Relaxed structures from a DFT study of interstitial H near the interface of nitrided SiO2 on 4H-SiC(11-20)

They can include metastable forms and reference structures, such as a clean host or a free molecule. Learned potentials proposed many of the starting structures, and made any amorphous part.

A periodic cell (C68H5N12O60Si107, net moment 1 μB), relaxed in HSE06:
252
Lattice="10.6618 0 0 0 10.0772 0 0.2082 1.0451 27.3764" pbc="T T T"
Si 2.631 0.166 0.615
C 2.72 2.127 0.581
Si 8.011 0.401 0.741
Si 0.948 2.879 0.655
Si 9.95 5.384 0.694
Si 6.197 7.812 0.728
C 6.3 9.686 0.718
Si 6.26 2.849 0.802
Si 4.588 5.28 0.798
Si 0.937 7.839 0.787
N 7.844 2.147 0.93
N 0.872 4.64 0.869
N 6.208 4.599 0.916
N 4.628 7.03 0.926
N 10.014 7.132 0.917
N 1.005 9.601 0.869
C 0.037 2.124 2.145
C 8.932 4.664 2.133
C 3.617 9.654 2.139
Si 0.074 0.235 2.184
Si 5.374 0.259 2.213
Si 3.578 2.74 2.215
Si 8.907 2.773 2.189
C 3.579 4.637 2.234
Si 1.816 5.269 2.216
Si 7.163 5.28 2.211
C 1.877 7.149 2.231
C 7.207 7.167 2.164
Si 3.647 7.747 2.221
Si 8.982 7.794 2.193
C 8.961 9.697 2.166
C 5.342 2.141 2.26
Si 2.717 0.214 3.718
Si 8.067 0.245 3.741
C 2.689 2.113 3.736
Si 0.915 2.748 3.731
Si 9.82 5.279 3.732
Si 6.299 7.794 3.74
C 0.937 9.682 3.749
C 6.285 9.686 3.737
C 8.06 2.147 3.76
Si 6.269 2.763 3.772
C 0.932 4.64 3.757
C 6.283 4.657 3.768
Si 4.493 5.27 3.771
C 4.519 7.171 3.776
C 9.831 7.18 3.758
Si 0.957 7.79 3.761
Si 0.058 0.236 5.288
Si 5.392 0.235 5.277
C 0.046 2.129 5.28
C 5.377 2.13 5.294
Si 3.597 2.746 5.279
Si 8.936 2.758 5.294
C 3.602 4.636 5.295
C 8.937 4.647 5.277
Si 1.826 5.269 5.289
Si 7.164 5.28 5.295
C 1.842 7.166 5.292
C 7.176 7.173 5.28
Si 3.62 7.793 5.295
Si 8.949 7.797 5.29
C 3.613 9.682 5.269
C 8.944 9.685 5.281
C 2.713 2.129 6.822
C 8.045 2.133 6.829
Si 0.938 2.753 6.818
Si 6.268 2.757 6.824
C 0.94 4.642 6.824
C 6.273 4.646 6.828
Si 4.496 5.273 6.827
Si 9.83 5.277 6.817
C 4.505 7.169 6.83
C 9.837 7.17 6.821
Si 0.951 7.793 6.822
Si 6.28 7.795 6.813
C 0.946 9.682 6.828
C 6.276 9.684 6.813
Si 2.72 10.313 6.815
Si 8.053 10.316 6.819
C 1.841 7.169 8.35
C 7.173 7.171 8.343
Si 5.386 10.317 8.346
C 5.377 2.133 8.352
C 10.711 2.129 8.355
Si 3.602 2.755 8.362
Si 8.935 2.754 8.365
C 3.605 4.644 8.359
C 8.938 4.643 8.354
Si 1.83 5.274 8.356
Si 7.165 5.278 8.357
Si 3.615 7.795 8.362
Si 8.947 7.794 8.352
C 3.61 9.685 8.355
C 8.944 9.683 8.355
Si 10.719 10.313 8.368
C 2.71 2.131 9.906
C 8.041 2.132 9.903
Si 0.931 2.749 9.895
Si 6.265 2.759 9.883
C 0.938 4.639 9.889
C 6.273 4.648 9.891
Si 4.499 5.278 9.889
Si 9.824 5.271 9.892
C 4.513 7.174 9.897
C 9.842 7.166 9.88
Si 0.957 7.791 9.882
Si 6.288 7.797 9.876
C 0.948 9.68 9.916
C 6.279 9.685 9.873
Si 2.723 10.313 9.901
Si 8.056 10.315 9.892
C 5.38 2.144 11.411
C 10.702 2.124 11.429
Si 3.591 2.761 11.446
C 8.923 4.637 11.434
C 3.619 4.653 11.423
Si 1.834 5.264 11.416
Si 7.151 5.282 11.426
C 1.853 7.171 11.401
C 7.181 7.179 11.401
Si 3.633 7.795 11.438
Si 8.967 7.796 11.412
C 3.613 9.692 11.444
C 8.942 9.688 11.43
Si 5.399 10.32 11.403
Si 8.919 2.742 11.451
Si 10.718 10.305 11.467
Si 9.845 5.281 12.942
C 9.894 7.167 12.937
C 6.297 9.689 12.939
C 2.664 2.141 13.024
C 8.018 2.123 13.026
Si 0.888 2.716 12.993
Si 6.249 2.767 12.964
C 0.93 4.62 12.958
C 6.266 4.657 13.002
Si 4.481 5.286 12.98
C 4.558 7.169 13.001
Si 0.999 7.786 12.953
Si 6.323 7.794 12.957
Si 2.707 10.334 12.989
Si 8.074 10.295 12.996
C 0.952 9.674 13.066
N 5.22 2.138 14.235
N 2.019 7.101 14.213
N 7.33 7.135 14.249
N 10.572 2 14.303
N 3.489 4.622 14.29
N 9.014 9.574 14.329
Si 1.882 5.369 14.386
Si 7.244 5.38 14.445
Si 8.94 7.813 14.411
Si 5.347 10.455 14.354
Si 8.993 2.764 14.516
Si 3.642 2.872 14.451
C 8.999 4.667 14.528
Si 3.589 7.82 14.46
C 3.651 9.685 14.462
Si 10.598 10.328 14.551
H 3.142 10.04 15.367
O 6.339 10.118 15.574
O 0.918 5.159 15.702
O 9.645 7.11 15.72
H 8.417 2.272 15.785
O 6.463 4.944 15.79
Si 9.982 5.504 15.894
O 4.168 7.324 15.892
O 3.148 2.526 15.98
O 0.436 9.911 16.075
O 4.154 4.68 17.104
Si 5.733 5.053 17.207
Si 6.378 10.015 17.155
Si 3.336 3.322 17.396
O 9.55 5.074 17.392
Si 4.622 7.596 17.415
O 5.117 9.12 17.606
O 7.747 9.33 17.597
O 5.823 6.566 17.75
Si 0.525 9.977 17.709
O 6.403 1.411 17.763
O 0.406 1.446 18.127
O 1.907 3.574 18.074
O 6.405 4 18.222
O 1.937 9.422 18.269
O 3.413 7.334 18.449
O 4.222 2.507 18.488
O 10.06 9.165 18.554
Si 5.827 2.571 18.695
Si 0.945 2.67 19.009
Si 9.873 5.03 18.972
Si 8.512 9.29 19.009
O 0.435 6.038 19.319
Si 2.735 8.498 19.337
O 10.314 3.542 19.416
O 7.893 8.03 19.803
O 8.617 5.501 19.887
O 8.252 10.595 19.942
O 3.935 9.296 20.061
O 6.303 2.342 20.204
O 1.794 2.184 20.29
O 1.784 7.895 20.501
H 4.28 5.148 20.693
Si 0.657 6.777 20.744
Si 8.432 6.863 20.763
Si 7.194 1.219 20.954
O 9.899 7.392 21.231
O 6.129 10.167 21.444
Si 4.551 9.781 21.467
O 3.726 1.035 21.821
Si 2.341 1.841 21.755
O 1.027 5.705 21.904
O 7.464 6.62 22.024
O 8.039 1.979 22.111
O 1.171 0.98 22.483
O 4.31 8.597 22.538
O 2.661 3.16 22.64
O 9.674 4.12 22.662
O 6.997 4.228 22.948
Si 8.315 3.282 23.041
Si 0.177 5.155 23.172
Si 6.841 5.806 23.291
O 5.307 6.321 23.555
Si 4.938 7.895 23.844
O 10.187 6.365 23.991
O 6.39 8.538 24.072
Si 1.017 10.851 24.078
Si 2.32 3.392 24.203
O 1.207 4.541 24.243
O 10.131 10.732 24.448
O 1.896 9.594 24.538
O 8.566 2.781 24.565
O 7.696 5.994 24.663
O 1.647 2.063 24.825
O 7.558 10.52 25.03
O 3.596 3.747 25.109
Si 9.1 6.663 25.125
O 3.997 8.235 25.13
O 8.883 8.26 25.062
Si 8.886 1.336 25.202
Si 7.429 8.933 25.213
Si 2.842 9.178 25.778
Si 4.041 3.992 26.639
O 9.537 6.13 26.59
O 6.905 8.402 26.638
O 3.384 10.491 26.627
O 9.157 1.332 26.787
H 0.417 3.616 26.795
O 1.886 8.373 26.806
O 5.591 3.472 26.85
O 4.113 5.616 26.866
H 5.97 11.077 27.204

A periodic cell (C68H5N12O60Si107, charge -1), relaxed in HSE06:
252
Lattice="10.6618 0 0 0 10.0772 0 0.2082 1.0451 27.3764" pbc="T T T"
Si 2.612 0.256 0.649
C 2.715 2.198 0.618
Si 7.986 0.425 0.711
Si 0.95 2.94 0.666
Si 9.954 5.44 0.672
Si 6.192 7.855 0.714
C 6.273 9.729 0.727
Si 6.266 2.892 0.802
Si 4.587 5.328 0.79
Si 0.947 7.908 0.788
N 7.851 2.179 0.922
N 6.208 4.642 0.922
N 0.875 4.697 0.878
N 4.628 7.072 0.949
N 10.024 7.185 0.916
N 0.992 9.67 0.898
C 8.933 4.714 2.126
Si 0.061 0.292 2.196
Si 5.363 0.309 2.217
C 0.035 2.18 2.159
Si 3.58 2.801 2.227
Si 8.906 2.82 2.18
C 3.581 4.694 2.241
Si 1.818 5.329 2.217
Si 7.164 5.332 2.205
C 1.875 7.207 2.245
C 7.207 7.218 2.167
Si 3.646 7.801 2.225
Si 8.982 7.844 2.182
C 3.606 9.711 2.162
C 8.952 9.748 2.158
C 5.343 2.193 2.27
Si 2.714 0.267 3.729
Si 8.064 0.295 3.732
Si 0.916 2.802 3.735
Si 9.822 5.33 3.723
Si 6.303 7.845 3.736
C 6.285 9.738 3.742
C 2.69 2.167 3.75
C 8.061 2.199 3.761
Si 6.271 2.815 3.773
C 0.934 4.694 3.762
C 6.286 4.709 3.771
Si 4.497 5.327 3.769
C 4.522 7.226 3.784
C 9.832 7.232 3.757
Si 0.957 7.844 3.764
C 0.932 9.737 3.763
Si 0.059 0.288 5.293
Si 5.395 0.286 5.277
C 0.049 2.182 5.289
C 5.382 2.182 5.3
Si 3.601 2.799 5.284
Si 8.94 2.809 5.291
C 3.608 4.69 5.299
C 8.942 4.699 5.277
Si 1.831 5.322 5.289
Si 7.169 5.332 5.292
C 1.847 7.219 5.298
C 7.181 7.225 5.283
Si 3.625 7.846 5.298
Si 8.953 7.848 5.286
C 3.615 9.734 5.28
C 8.945 9.737 5.281
Si 2.727 0.287 6.819
Si 8.059 0.29 6.816
C 2.719 2.18 6.83
C 8.051 2.184 6.832
Si 0.944 2.804 6.82
Si 6.274 2.808 6.824
C 0.948 4.693 6.827
C 6.28 4.697 6.83
Si 4.504 5.324 6.826
Si 9.837 5.328 6.812
C 4.513 7.22 6.834
C 9.844 7.221 6.821
Si 0.958 7.844 6.823
Si 6.288 7.846 6.812
C 0.952 9.733 6.835
C 6.282 9.734 6.816
C 7.183 7.221 8.344
Si 8.958 7.843 8.35
Si 5.396 10.366 8.347
C 5.387 2.183 8.356
C 10.72 2.179 8.36
Si 3.612 2.805 8.364
Si 8.944 2.804 8.364
C 3.616 4.694 8.361
C 8.948 4.693 8.354
Si 1.84 5.324 8.355
Si 7.175 5.328 8.354
C 1.851 7.219 8.352
Si 3.626 7.845 8.363
C 3.619 9.735 8.361
C 8.953 9.733 8.356
Si 0.066 10.363 8.371
C 2.722 2.179 9.911
C 8.053 2.18 9.905
Si 0.943 2.798 9.897
Si 6.277 2.808 9.883
C 0.951 4.687 9.89
C 6.286 4.697 9.89
Si 4.512 5.326 9.888
Si 9.837 5.319 9.89
C 4.526 7.223 9.897
C 9.855 7.215 9.879
Si 0.97 7.839 9.883
Si 6.301 7.846 9.875
C 0.96 9.729 9.918
C 6.292 9.733 9.873
Si 2.735 10.361 9.904
Si 8.068 10.363 9.892
C 5.395 2.191 11.411
C 10.717 2.172 11.431
Si 3.606 2.808 11.449
C 3.635 4.7 11.423
C 8.94 4.684 11.434
Si 1.85 5.311 11.415
Si 7.168 5.33 11.424
C 1.869 7.218 11.4
C 7.197 7.226 11.4
Si 3.649 7.842 11.438
Si 8.983 7.843 11.412
C 3.628 9.74 11.446
C 8.957 9.735 11.43
Si 5.415 10.367 11.402
Si 8.934 2.789 11.452
Si 10.734 10.352 11.468
Si 9.864 5.326 12.941
C 9.912 7.213 12.936
C 6.315 9.734 12.935
C 2.682 2.187 13.027
C 8.036 2.168 13.026
Si 0.906 2.762 12.995
Si 6.267 2.813 12.962
C 0.949 4.667 12.957
C 6.285 4.703 12.997
Si 4.5 5.332 12.98
C 4.576 7.214 12.998
Si 1.018 7.832 12.954
Si 6.342 7.839 12.956
Si 8.092 10.34 12.998
Si 2.726 10.38 12.992
C 0.972 9.72 13.063
N 5.24 2.183 14.23
N 2.04 7.147 14.211
N 7.351 7.178 14.247
N 10.59 2.044 14.302
N 3.51 4.667 14.288
N 9.037 9.618 14.328
Si 1.905 5.414 14.385
Si 7.267 5.422 14.442
Si 8.961 7.856 14.413
Si 5.37 10.5 14.353
Si 9.012 2.809 14.517
Si 3.664 2.917 14.455
C 9.023 4.711 14.526
Si 3.613 7.864 14.462
C 3.672 9.73 14.463
Si 10.624 10.37 14.553
H 3.167 10.083 15.371
O 6.379 10.165 15.553
O 0.944 5.2 15.697
O 9.668 7.148 15.717
H 8.436 2.318 15.785
O 6.484 4.967 15.776
Si 10.008 5.543 15.899
O 4.201 7.36 15.884
O 3.183 2.564 15.982
O 0.486 9.947 16.059
O 4.195 4.709 17.108
Si 6.436 10.047 17.137
Si 5.774 5.083 17.206
Si 3.389 3.345 17.41
O 9.595 5.1 17.392
Si 4.673 7.633 17.406
O 5.169 9.158 17.574
O 7.799 9.337 17.551
O 6.472 1.446 17.734
O 5.879 6.602 17.72
Si 0.586 9.994 17.702
O 0.463 1.46 18.122
O 1.964 3.583 18.09
O 6.458 4.032 18.208
O 2 9.438 18.247
O 3.479 7.368 18.446
O 4.293 2.526 18.477
O 10.112 9.164 18.507
Si 5.9 2.594 18.69
Si 1.002 2.673 19.026
Si 9.947 5.052 18.974
Si 8.565 9.284 18.971
O 0.519 6.054 19.295
Si 2.814 8.541 19.341
O 10.37 3.556 19.403
O 7.948 8.022 19.754
O 8.701 5.521 19.888
O 8.303 10.595 19.879
O 4.007 9.358 20.036
O 6.397 2.365 20.182
O 1.84 2.176 20.301
O 1.859 7.921 20.484
Si 0.731 6.805 20.726
Si 8.513 6.893 20.757
Si 7.272 1.219 20.927
O 9.982 7.462 21.167
O 6.196 10.196 21.419
Si 4.617 9.779 21.491
O 3.779 1.047 21.82
Si 2.382 1.822 21.776
O 1.058 5.717 21.875
O 8.184 1.948 22.041
O 7.604 6.645 22.035
O 1.196 0.967 22.482
O 4.376 8.599 22.503
O 2.674 3.148 22.658
O 9.815 4.054 22.708
O 7.139 4.207 22.791
Si 8.412 3.25 22.996
Si 0.251 5.178 23.176
Si 6.905 5.766 23.234
O 5.363 6.116 23.407
Si 4.641 7.637 23.842
H 3.322 6.941 23.871
O 10.22 6.383 23.965
O 6.263 8.208 24.102
Si 0.985 10.864 24.078
Si 2.323 3.406 24.213
O 1.308 4.637 24.258
O 10.095 10.667 24.414
O 8.524 2.695 24.518
O 7.766 5.837 24.634
O 1.905 9.666 24.588
O 1.529 2.13 24.807
O 7.473 10.405 24.89
O 8.789 8.203 25.001
Si 8.793 1.223 25.119
O 3.6 3.684 25.146
Si 9.097 6.633 25.082
Si 7.287 8.81 25.124
O 4.185 8.556 25.265
Si 2.908 9.307 25.805
Si 4.043 4.017 26.648
O 9.564 6.162 26.575
O 9.039 1.266 26.72
O 6.932 8.424 26.663
O 3.359 10.664 26.657
H 0.42 3.663 26.81
O 1.945 8.481 26.841
O 5.591 3.501 26.87
O 4.116 5.645 26.868
H 5.942 11.108 27.208

A periodic cell (C136H9N24O120Si214, charge +1), relaxed in HSE06:
503
Lattice="10.6618 10.0772 0 -10.6618 10.0772 0 0.2082 1.0451 27.3764" pbc="T T T"
Si -8.03 10.244 0.618
Si 2.633 10.244 0.618
C -7.939 12.205 0.582
C 2.723 12.205 0.582
Si 0.949 2.88 0.658
Si -0.71 5.385 0.698
Si -4.464 7.814 0.73
Si 6.199 7.813 0.73
C -4.36 9.688 0.719
C 6.302 9.687 0.719
Si -2.65 10.479 0.744
Si 8.012 10.478 0.745
Si 0.95 12.958 0.657
Si -0.709 15.463 0.698
Si 4.591 5.281 0.8
Si 0.937 7.84 0.789
Si -4.398 12.927 0.804
Si 6.264 12.927 0.805
Si 4.591 15.358 0.8
Si 0.938 17.917 0.79
N -4.45 4.601 0.918
N 0.873 4.641 0.87
N -6.033 7.032 0.927
N 4.629 7.032 0.925
N -0.648 7.133 0.918
N -9.656 9.602 0.871
N 1.006 9.602 0.87
N -2.814 12.225 0.93
N 7.848 12.224 0.931
N -4.451 14.678 0.917
N 0.875 14.718 0.871
N -0.647 17.21 0.918
C 0.039 2.125 2.147
C -1.728 4.665 2.136
C -7.043 9.655 2.141
C 3.619 9.655 2.14
C 0.039 12.202 2.146
C -1.728 14.742 2.135
Si 0.075 0.236 2.186
Si -1.752 2.774 2.191
C 3.58 4.638 2.235
Si -3.498 5.281 2.213
Si 1.818 5.27 2.217
C -3.454 7.168 2.165
C 1.878 7.15 2.232
C 7.208 7.168 2.165
Si -7.013 7.748 2.223
Si 3.649 7.748 2.222
Si -1.68 7.796 2.195
C -1.699 9.698 2.168
C 8.963 9.697 2.169
Si -5.287 10.338 2.215
Si 0.075 10.313 2.185
Si 5.375 10.337 2.215
Si -7.081 12.818 2.217
Si 3.581 12.818 2.217
Si -1.752 12.852 2.191
C 3.581 14.715 2.236
Si 1.818 15.347 2.218
Si -3.497 15.358 2.213
C 1.878 17.227 2.234
Si -1.679 17.872 2.195
C -5.318 12.22 2.262
C 5.344 12.219 2.262
Si 0.916 2.749 3.732
Si -0.84 5.281 3.734
Si -4.362 7.795 3.741
Si 6.3 7.795 3.741
C -4.375 9.688 3.739
C 6.287 9.688 3.739
Si -7.944 10.293 3.72
Si -2.594 10.323 3.742
Si 2.718 10.293 3.719
Si 8.068 10.323 3.743
C -7.971 12.191 3.738
C 2.691 12.191 3.738
Si 0.917 12.827 3.732
Si -0.84 15.358 3.734
C 0.933 4.642 3.758
C -4.378 4.658 3.771
Si 4.495 5.272 3.772
C -6.142 7.172 3.778
C -0.829 7.181 3.759
C 4.52 7.172 3.776
Si 0.958 7.791 3.762
C -9.723 9.684 3.751
C 0.938 9.684 3.75
C -2.6 12.226 3.761
C 8.062 12.225 3.762
Si -4.391 12.842 3.773
Si 6.271 12.842 3.774
C -4.378 14.735 3.77
C 0.933 14.719 3.759
Si 4.495 15.349 3.772
C -0.829 17.258 3.76
Si 0.959 17.868 3.763
Si 0.059 0.238 5.289
C 0.048 2.131 5.283
Si -1.724 2.76 5.296
C -1.724 4.649 5.279
C 3.603 4.638 5.297
Si -3.497 5.282 5.297
Si 1.827 5.271 5.29
C -3.484 7.175 5.282
C 1.844 7.168 5.293
C 7.178 7.175 5.282
Si -7.041 7.795 5.297
Si -1.712 7.799 5.291
Si 3.621 7.795 5.295
C -7.048 9.684 5.271
C -1.717 9.687 5.283
C 3.614 9.684 5.27
C 8.945 9.687 5.284
Si -5.269 10.314 5.277
Si 0.059 10.315 5.288
Si 5.393 10.314 5.277
C -5.283 12.209 5.295
C 0.048 12.208 5.282
C 5.379 12.209 5.296
Si -7.064 12.825 5.28
Si -1.724 12.837 5.295
Si 3.598 12.826 5.281
C -1.723 14.726 5.279
C 3.603 14.715 5.298
Si 1.827 15.348 5.291
Si -3.497 15.359 5.296
C 1.844 17.245 5.294
Si -1.711 17.876 5.291
Si 0.939 2.755 6.818
C -4.389 4.648 6.83
C 0.941 4.644 6.826
Si -0.832 5.279 6.817
Si 4.497 5.275 6.826
C -6.156 7.171 6.832
C -0.824 7.173 6.823
C 4.506 7.171 6.831
Si -4.381 7.798 6.814
Si 0.951 7.795 6.821
Si 6.281 7.798 6.813
C -9.715 9.684 6.83
C -4.385 9.686 6.815
C 0.947 9.684 6.829
C 6.277 9.686 6.816
Si -7.941 10.315 6.815
Si -2.609 10.319 6.819
Si 2.721 10.316 6.814
Si 8.054 10.319 6.819
C -7.948 12.208 6.824
C -2.616 12.213 6.831
C 2.714 12.208 6.824
C 8.046 12.213 6.832
Si -4.393 12.837 6.825
Si 0.939 12.833 6.818
Si 6.269 12.837 6.826
C -4.388 14.726 6.829
C 0.941 14.721 6.827
Si -0.831 15.356 6.817
Si 4.497 15.353 6.828
C -0.823 17.25 6.824
Si 0.951 17.872 6.823
C -3.489 7.174 8.346
C 7.174 7.174 8.345
Si -5.276 10.319 8.346
Si 5.387 10.32 8.346
C 0.05 2.131 8.357
Si -1.726 2.757 8.365
C -1.724 4.646 8.356
C 3.606 4.646 8.36
Si -3.497 5.281 8.358
Si 1.83 5.277 8.355
C 1.842 7.171 8.351
Si -7.046 7.798 8.363
Si -1.714 7.796 8.351
Si 3.616 7.798 8.359
C -7.052 9.687 8.358
C -1.717 9.686 8.357
C 3.61 9.687 8.357
C 8.945 9.686 8.357
Si 0.057 10.316 8.367
C -5.283 12.213 8.354
C 0.05 12.209 8.357
C 5.378 12.213 8.355
Si -7.059 12.834 8.362
Si -1.726 12.834 8.364
Si 3.603 12.835 8.362
C -1.723 14.723 8.356
C 3.606 14.724 8.362
Si -3.496 15.358 8.356
Si 1.831 15.354 8.357
C 1.842 17.249 8.353
Si -1.713 17.874 8.352
Si 0.058 20.393 8.368
Si 0.932 2.752 9.895
C 0.938 4.641 9.89
C -4.389 4.651 9.894
Si -0.838 5.274 9.891
Si 4.5 5.28 9.887
C -6.149 7.177 9.9
C -0.82 7.169 9.882
C 4.514 7.177 9.896
Si -4.374 7.8 9.877
Si 0.956 7.794 9.88
Si 6.289 7.801 9.875
C -9.714 9.683 9.918
C -4.383 9.688 9.875
C 0.948 9.684 9.917
C 6.28 9.688 9.876
Si -7.939 10.315 9.901
Si -2.607 10.318 9.891
Si 2.723 10.317 9.898
Si 8.056 10.319 9.891
C -7.951 12.211 9.909
C -2.62 12.212 9.905
C 2.711 12.211 9.909
C 8.042 12.212 9.905
Si -4.396 12.839 9.882
Si 0.932 12.831 9.895
Si 6.266 12.84 9.884
C -4.389 14.728 9.892
C 0.938 14.719 9.892
Si -0.837 15.351 9.891
Si 4.499 15.358 9.891
C -0.819 17.247 9.883
Si 0.958 17.871 9.883
C 0.041 2.128 11.431
C -1.739 4.64 11.436
C 3.618 4.656 11.424
Si -3.511 5.286 11.427
Si 1.834 5.267 11.413
C -3.481 7.182 11.405
C 1.854 7.174 11.401
C 7.182 7.182 11.404
Si -7.029 7.798 11.44
Si -1.696 7.799 11.41
Si 3.632 7.8 11.429
C -7.049 9.696 11.448
C -1.72 9.691 11.431
C 3.614 9.696 11.444
C 8.942 9.691 11.432
Si -5.263 10.322 11.402
Si 5.4 10.325 11.401
C -5.281 12.224 11.413
C 0.041 12.205 11.431
C 5.381 12.225 11.415
Si -7.069 12.84 11.445
Si -1.742 12.823 11.45
Si 3.592 12.843 11.446
C -1.738 14.717 11.436
C 3.618 14.734 11.428
Si 1.833 15.345 11.418
Si -3.509 15.363 11.422
C 1.853 17.251 11.405
Si -1.693 17.877 11.411
Si -1.742 2.746 11.45
Si 0.055 10.31 11.462
Si 0.057 20.385 11.466
Si -0.818 5.284 12.939
C -0.769 7.17 12.939
Si 0.994 7.791 12.946
C -4.365 9.693 12.941
C 6.298 9.694 12.944
Si -0.82 15.361 12.942
C -0.77 17.248 12.942
Si 0.888 2.718 12.993
C 0.93 4.624 12.96
Si 4.482 5.289 12.974
C -6.104 7.172 13.006
C 4.561 7.172 12.996
Si -4.339 7.797 12.958
Si 6.327 7.799 12.953
Si -7.954 10.337 12.99
Si -2.589 10.299 12.994
Si 2.704 10.341 12.98
Si 8.076 10.301 12.995
C -7.997 12.224 13.03
C -2.643 12.204 13.027
C 2.665 12.222 13.029
C 8.019 12.205 13.029
Si -4.411 12.846 12.961
Si 0.888 12.798 12.994
Si 6.25 12.849 12.964
C -4.397 14.738 13.001
C 0.927 14.701 12.964
C 6.266 14.738 13.008
Si 4.48 15.367 12.984
Si 1 17.866 12.956
C 0.952 9.678 13.064
C 0.952 19.755 13.068
N 2.015 7.108 14.214
N -5.439 12.222 14.24
N 5.222 12.217 14.242
N 2.018 17.183 14.22
N -0.088 2.005 14.307
N 3.495 4.634 14.299
N -3.331 7.138 14.255
N -1.647 9.578 14.332
N 9.01 9.581 14.335
Si 5.342 10.461 14.348
N -0.09 12.08 14.307
N 3.488 14.703 14.297
N -3.338 17.218 14.259
Si -3.416 5.383 14.448
Si 1.883 5.371 14.377
Si -1.722 7.817 14.41
Si 3.579 7.83 14.423
Si -5.314 10.458 14.353
Si -7.014 12.958 14.446
Si -3.421 15.461 14.438
Si 1.88 15.451 14.389
Si -1.722 17.896 14.412
Si -1.667 2.767 14.516
C -1.657 4.671 14.53
Si -7.072 7.824 14.463
C -7.01 9.691 14.466
C 3.647 9.687 14.459
Si -0.065 10.332 14.54
Si -1.671 12.843 14.517
Si 3.642 12.954 14.454
C -1.67 14.748 14.534
Si -0.063 20.409 14.548
H -7.519 10.044 15.371
H 3.132 10.043 15.359
O -4.319 10.125 15.573
O 6.302 10.099 15.593
O 0.933 5.179 15.713
O -1.011 7.117 15.723
O 0.913 15.241 15.707
O -1.023 17.195 15.726
O -4.185 4.941 15.801
H -2.244 12.351 15.788
H 8.42 12.355 15.788
O -4.239 15.036 15.78
Si -0.675 5.511 15.886
O -6.493 7.335 15.9
O 4.144 7.327 15.89
Si -0.683 15.588 15.894
O -7.491 12.639 15.993
O 3.155 12.607 15.99
O 0.444 9.906 16.071
O 0.438 19.996 16.074
O 4.161 14.768 17.11
O 4.127 4.744 17.192
Si -4.273 10.018 17.151
Si 6.376 10.051 17.167
Si -4.923 15.123 17.21
Si 5.739 15.144 17.211
Si 4.727 7.628 17.329
O -1.086 5.084 17.395
Si -6.034 7.606 17.419
Si -7.32 13.407 17.413
Si 3.337 13.415 17.399
O -1.125 15.16 17.392
O -5.531 9.129 17.616
O 5.095 9.138 17.639
O -2.898 9.341 17.592
O 7.716 9.329 17.619
O -4.828 6.579 17.75
Si 0.511 9.984 17.694
Si 0.533 20.061 17.704
O 5.843 6.574 17.759
O -4.244 11.493 17.762
O 6.39 11.514 17.775
O 0.436 1.459 18.119
O 1.922 3.604 18.104
O 0.442 11.518 18.131
O 1.906 13.667 18.075
O -4.253 14.08 18.221
O 6.403 14.099 18.245
H 2.918 6.49 18.254
O -8.727 9.416 18.269
O 1.938 9.384 18.257
O 3.413 7.308 18.434
O -6.424 12.597 18.492
O 4.215 12.601 18.504
O 3.427 17.418 18.461
O -0.611 19.266 18.545
O -0.59 9.167 18.562
Si -4.818 12.642 18.702
Si 5.818 12.676 18.717
Si 0.96 2.67 19.023
Si -0.771 5.03 18.97
Si -2.147 9.295 19.011
Si 8.513 9.3 19.02
Si 0.947 12.764 19.01
Si -0.795 15.115 18.969
O 0.477 6.036 19.321
Si -7.924 8.502 19.343
O 0.433 16.115 19.319
O -0.332 3.547 19.425
Si 2.69 8.564 19.401
O -0.359 13.619 19.402
O -2.766 8.031 19.796
O -2.766 18.118 19.815
O -2.014 5.512 19.89
O -2.399 10.596 19.946
O 8.252 10.613 19.939
O -2.051 15.587 19.884
O 3.982 9.218 20.047
O -6.736 9.317 20.066
O -4.342 12.425 20.208
O 6.296 12.425 20.22
O -8.85 12.263 20.298
O 1.785 12.271 20.294
O 1.796 7.861 20.516
O 1.786 17.971 20.502
Si 0.662 16.852 20.746
Si 0.637 6.755 20.772
Si -2.236 6.869 20.765
Si -2.225 16.944 20.773
Si -3.458 11.296 20.963
Si 7.2 11.307 20.961
O -0.763 7.407 21.226
O -0.758 17.47 21.233
O -4.527 10.167 21.437
O 6.14 10.161 21.434
Si -6.108 9.788 21.473
Si 4.574 9.763 21.475
O 3.71 11.079 21.746
O -6.919 11.127 21.835
Si -8.311 11.921 21.77
Si 2.34 11.918 21.754
O 1.019 5.692 21.919
O 1.031 15.775 21.899
O -3.197 6.616 22.021
O -3.201 16.699 22.024
O -2.613 12.053 22.116
O 8.038 12.057 22.122
O -6.349 8.6 22.537
O 4.316 8.584 22.536
O -9.481 11.056 22.485
O 1.179 11.051 22.483
O -8.004 13.249 22.645
O 2.701 13.215 22.647
O -0.989 4.113 22.673
O -0.981 14.193 22.658
O -3.658 14.304 22.943
O 6.994 14.307 22.947
Si -2.339 13.358 23.046
Si -2.353 3.282 23.057
Si 0.17 5.142 23.199
Si 0.184 15.228 23.172
Si -3.825 5.807 23.296
Si -3.816 15.879 23.296
O -5.357 6.324 23.549
O 5.309 6.315 23.553
Si -5.725 7.898 23.846
Si 4.942 7.886 23.856
O -0.479 6.366 23.993
O -0.469 16.435 23.992
O -4.27 8.537 24.07
O 6.39 8.537 24.072
Si -9.643 10.848 24.082
Si 1.02 10.849 24.083
Si 2.326 3.391 24.215
Si 2.338 13.463 24.207
O 1.223 14.61 24.229
O 1.208 4.538 24.261
O -0.528 10.734 24.447
O 10.13 10.743 24.442
O -8.769 9.59 24.541
O 1.903 9.591 24.534
O -2.089 12.861 24.569
O 8.558 12.861 24.578
O -2.966 5.994 24.662
O -2.961 16.069 24.663
O -9.007 12.136 24.826
O 1.655 12.138 24.823
O -3.102 10.523 25.023
O 7.56 10.518 25.024
Si -1.565 6.667 25.133
O -6.665 8.237 25.129
O 3.994 8.231 25.129
O -1.78 8.263 25.059
O -7.058 13.826 25.112
O 3.609 13.821 25.112
Si -1.556 16.738 25.128
O -1.776 18.335 25.055
Si -3.234 8.938 25.213
Si 7.433 8.932 25.215
Si -1.774 11.414 25.205
Si 8.886 11.413 25.208
Si -7.821 9.178 25.783
Si 2.841 9.177 25.783
O -1.125 6.132 26.593
O -3.757 8.407 26.637
O 6.907 8.403 26.637
O -7.278 10.492 26.627
O 3.385 10.491 26.627
Si -6.616 14.07 26.645
Si 4.048 14.069 26.645
O -1.121 16.208 26.592
H 0.419 3.616 26.797
O 1.882 8.373 26.805
O -1.504 11.405 26.789
O 9.158 11.402 26.791
H 0.421 13.695 26.795
O 1.887 18.449 26.809
O 4.117 5.618 26.867
O -5.067 13.55 26.852
O 5.596 13.549 26.853
O 4.117 15.694 26.867
H -4.691 11.079 27.205
H 5.972 11.079 27.205
